Relaxed structures from a DFT study of RhF adsorbed on Rh(111) precovered with 4.0 I per nm²

They can include metastable forms and reference structures, such as a clean host or a free molecule. Learned potentials proposed many of the starting structures, and made any amorphous part.

A slab (FI4Rh65), relaxed in rev-vdW-DF2 with the first 32 atoms held:
70
Lattice="10.7803 0 0 -5.3901 9.336 0 0 0 22.5" pbc="T T F"
Rh 0 1.556 6
Rh 2.695 1.556 6
Rh 5.39 1.556 6
Rh 8.085 1.556 6
Rh -1.347 3.89 6
Rh 1.347 3.89 6
Rh 4.043 3.89 6
Rh 6.738 3.89 6
Rh -2.695 6.224 6
Rh 0 6.224 6
Rh 2.695 6.224 6
Rh 5.39 6.224 6
Rh -4.043 8.558 6
Rh -1.348 8.558 6
Rh 1.348 8.558 6
Rh 4.043 8.558 6
Rh 1.347 0.778 8.2
Rh 4.043 0.778 8.2
Rh 6.738 0.778 8.2
Rh 9.433 0.778 8.2
Rh 0 3.112 8.2
Rh 2.695 3.112 8.2
Rh 5.39 3.112 8.2
Rh 8.085 3.112 8.2
Rh -1.347 5.446 8.2
Rh 1.347 5.446 8.2
Rh 4.043 5.446 8.2
Rh 6.738 5.446 8.2
Rh -2.695 7.78 8.2
Rh 0 7.78 8.2
Rh 2.695 7.78 8.2
Rh 5.39 7.78 8.2
Rh 2.696 0.004 10.4
Rh 5.386 0.02 10.367
Rh 8.081 0.003 10.399
Rh 10.775 -0.001 10.37
Rh 1.343 2.333 10.363
Rh 4.042 2.337 10.378
Rh 6.73 2.336 10.382
Rh 9.428 2.334 10.36
Rh -2.696 4.675 10.363
Rh 0.001 4.669 10.385
Rh 2.69 4.673 10.365
Rh 5.39 4.667 10.403
Rh -4.044 7.004 10.364
Rh -1.348 7.01 10.378
Rh 1.339 7.011 10.373
Rh 4.037 7.002 10.365
Rh -0.006 1.553 12.524
Rh -1.325 3.898 12.538
Rh 1.314 3.902 12.543
Rh -2.693 6.235 12.534
Rh 2.683 6.234 12.528
Rh -1.386 8.545 12.547
Rh 2.68 1.525 12.554
Rh 8.092 1.525 12.555
Rh 5.386 1.554 12.595
Rh 4.059 3.92 12.556
Rh 6.709 3.919 12.555
Rh -0.001 6.204 12.561
Rh 5.389 6.199 12.557
Rh 1.373 8.54 12.557
Rh -4.017 8.571 12.559
Rh 4.003 8.574 12.562
Rh -0.026 8.949 14.62
I 2.638 3.132 14.694
I 8.119 3.133 14.694
I 5.377 7.787 14.718
F 5.39 1.624 14.858
I -0.104 6.471 15.182

A slab (FI4Rh65), relaxed in rev-vdW-DF2 with the first 32 atoms held:
70
Lattice="10.7803 0 0 -5.3901 9.336 0 0 0 22.5" pbc="T T F"
Rh 0 1.556 6
Rh 2.695 1.556 6
Rh 5.39 1.556 6
Rh 8.085 1.556 6
Rh -1.347 3.89 6
Rh 1.347 3.89 6
Rh 4.043 3.89 6
Rh 6.738 3.89 6
Rh -2.695 6.224 6
Rh 0 6.224 6
Rh 2.695 6.224 6
Rh 5.39 6.224 6
Rh -4.043 8.558 6
Rh -1.348 8.558 6
Rh 1.348 8.558 6
Rh 4.043 8.558 6
Rh 1.347 0.778 8.2
Rh 4.043 0.778 8.2
Rh 6.738 0.778 8.2
Rh 9.433 0.778 8.2
Rh 0 3.112 8.2
Rh 2.695 3.112 8.2
Rh 5.39 3.112 8.2
Rh 8.085 3.112 8.2
Rh -1.347 5.446 8.2
Rh 1.347 5.446 8.2
Rh 4.043 5.446 8.2
Rh 6.738 5.446 8.2
Rh -2.695 7.78 8.2
Rh 0 7.78 8.2
Rh 2.695 7.78 8.2
Rh 5.39 7.78 8.2
Rh -0.004 0.005 10.381
Rh 2.693 0.002 10.366
Rh 8.079 0.002 10.364
Rh 1.351 2.333 10.361
Rh 4.04 2.334 10.382
Rh 6.729 2.329 10.387
Rh 9.422 2.34 10.374
Rh -0.005 4.668 10.358
Rh 2.693 4.673 10.372
Rh 5.384 4.673 10.364
Rh 8.078 4.67 10.357
Rh -4.04 6.997 10.39
Rh -1.35 7.007 10.386
Rh 1.346 7.001 10.404
Rh 4.044 7.011 10.376
Rh -0.001 9.33 10.378
Rh -0.012 1.556 12.547
Rh 1.34 3.904 12.545
Rh 4.039 3.876 12.54
Rh 6.745 3.887 12.521
Rh 2.664 6.226 12.55
Rh -4.065 8.558 12.528
Rh 2.632 1.579 12.563
Rh 5.394 1.584 12.558
Rh 8.057 1.581 12.569
Rh -1.343 3.841 12.58
Rh -2.718 6.234 12.568
Rh 5.431 6.24 12.567
Rh 0.007 6.26 12.556
Rh -1.368 8.54 12.561
Rh 1.346 8.549 12.574
Rh 4.066 8.571 12.57
Rh 0.257 3.008 14.59
I 8.13 0.041 14.746
I 3.954 0.783 14.704
I 4.07 5.402 14.712
I -1.172 5.281 14.764
F 1.205 2.368 16.138

A slab (FI4Rh65), relaxed in rev-vdW-DF2 with the first 32 atoms held:
70
Lattice="10.7803 0 0 -5.3901 9.336 0 0 0 22.5" pbc="T T F"
Rh 0 1.556 6
Rh 2.695 1.556 6
Rh 5.39 1.556 6
Rh 8.085 1.556 6
Rh -1.347 3.89 6
Rh 1.347 3.89 6
Rh 4.043 3.89 6
Rh 6.738 3.89 6
Rh -2.695 6.224 6
Rh 0 6.224 6
Rh 2.695 6.224 6
Rh 5.39 6.224 6
Rh -4.043 8.558 6
Rh -1.348 8.558 6
Rh 1.348 8.558 6
Rh 4.043 8.558 6
Rh 1.347 0.778 8.2
Rh 4.043 0.778 8.2
Rh 6.738 0.778 8.2
Rh 9.433 0.778 8.2
Rh 0 3.112 8.2
Rh 2.695 3.112 8.2
Rh 5.39 3.112 8.2
Rh 8.085 3.112 8.2
Rh -1.347 5.446 8.2
Rh 1.347 5.446 8.2
Rh 4.043 5.446 8.2
Rh 6.738 5.446 8.2
Rh -2.695 7.78 8.2
Rh 0 7.78 8.2
Rh 2.695 7.78 8.2
Rh 5.39 7.78 8.2
Rh -4.046 7.011 10.342
Rh 8.082 0.007 10.378
Rh 10.776 0.003 10.408
Rh 1.345 2.329 10.373
Rh 4.032 2.325 10.378
Rh 6.728 2.341 10.366
Rh 9.426 2.329 10.381
Rh -0.003 4.667 10.362
Rh 2.697 4.666 10.382
Rh 5.396 4.684 10.382
Rh 8.082 4.668 10.388
Rh -1.353 7.009 10.366
Rh 1.344 7.006 10.361
Rh 4.041 7.009 10.366
Rh -2.705 9.334 10.371
Rh 0 9.334 10.391
Rh 4.024 3.897 12.52
Rh -2.647 6.206 12.527
Rh -0.011 6.233 12.52
Rh 2.7 6.181 12.546
Rh -0.01 1.534 12.558
Rh 2.704 1.555 12.569
Rh 5.367 1.56 12.559
Rh 8.073 1.562 12.573
Rh -1.362 3.92 12.551
Rh 1.389 3.902 12.552
Rh 6.723 3.938 12.593
Rh 5.369 6.215 12.551
Rh -4.086 8.531 12.605
Rh -1.329 8.552 12.567
Rh 1.311 8.556 12.55
Rh 4.046 8.573 12.557
Rh 6.79 6.596 14.557
I 6.656 2.376 14.737
I 0.027 3.172 14.712
I 2.674 7.714 14.715
I -2.732 8.971 14.802
F 6.719 5.528 16.153

A slab (FI4Rh65), relaxed in rev-vdW-DF2 with the first 32 atoms held:
70
Lattice="10.7803 0 0 -5.3901 9.336 0 0 0 22.5" pbc="T T F"
Rh 0 1.556 6
Rh 2.695 1.556 6
Rh 5.39 1.556 6
Rh 8.085 1.556 6
Rh -1.347 3.89 6
Rh 1.347 3.89 6
Rh 4.043 3.89 6
Rh 6.738 3.89 6
Rh -2.695 6.224 6
Rh 0 6.224 6
Rh 2.695 6.224 6
Rh 5.39 6.224 6
Rh -4.043 8.558 6
Rh -1.348 8.558 6
Rh 1.348 8.558 6
Rh 4.043 8.558 6
Rh 1.347 0.778 8.2
Rh 4.043 0.778 8.2
Rh 6.738 0.778 8.2
Rh 9.433 0.778 8.2
Rh 0 3.112 8.2
Rh 2.695 3.112 8.2
Rh 5.39 3.112 8.2
Rh 8.085 3.112 8.2
Rh -1.347 5.446 8.2
Rh 1.347 5.446 8.2
Rh 4.043 5.446 8.2
Rh 6.738 5.446 8.2
Rh -2.695 7.78 8.2
Rh 0 7.78 8.2
Rh 2.695 7.78 8.2
Rh 5.39 7.78 8.2
Rh 4.03 7.001 10.342
Rh 2.689 0.001 10.38
Rh 5.385 0.002 10.365
Rh 8.074 0.002 10.39
Rh 10.767 -0.001 10.383
Rh -1.344 2.333 10.378
Rh 1.34 2.345 10.379
Rh 4.034 2.339 10.381
Rh 6.735 2.336 10.363
Rh -2.694 4.67 10.364
Rh -0.001 4.672 10.403
Rh 2.691 4.677 10.374
Rh 5.391 4.665 10.376
Rh -1.35 7.006 10.367
Rh 1.347 7 10.376
Rh 6.728 7.014 10.382
Rh 5.374 1.569 12.521
Rh -2.706 6.228 12.531
Rh 5.443 6.193 12.524
Rh -1.378 8.573 12.55
Rh 8.081 1.524 12.559
Rh -0.022 1.573 12.565
Rh 2.725 1.57 12.551
Rh -1.321 3.911 12.562
Rh 1.346 3.911 12.57
Rh 4.057 3.865 12.569
Rh 6.709 3.906 12.55
Rh -0.01 6.2 12.556
Rh 2.713 6.265 12.6
Rh -4.065 8.506 12.599
Rh 1.364 8.592 12.558
Rh 4.015 8.582 12.552
Rh 4.431 7.174 14.544
I 1.363 0.814 14.712
I 8.05 3.127 14.713
I -0.048 7.811 14.714
I 3.024 4.87 14.806
F 5.06 7.578 16.316
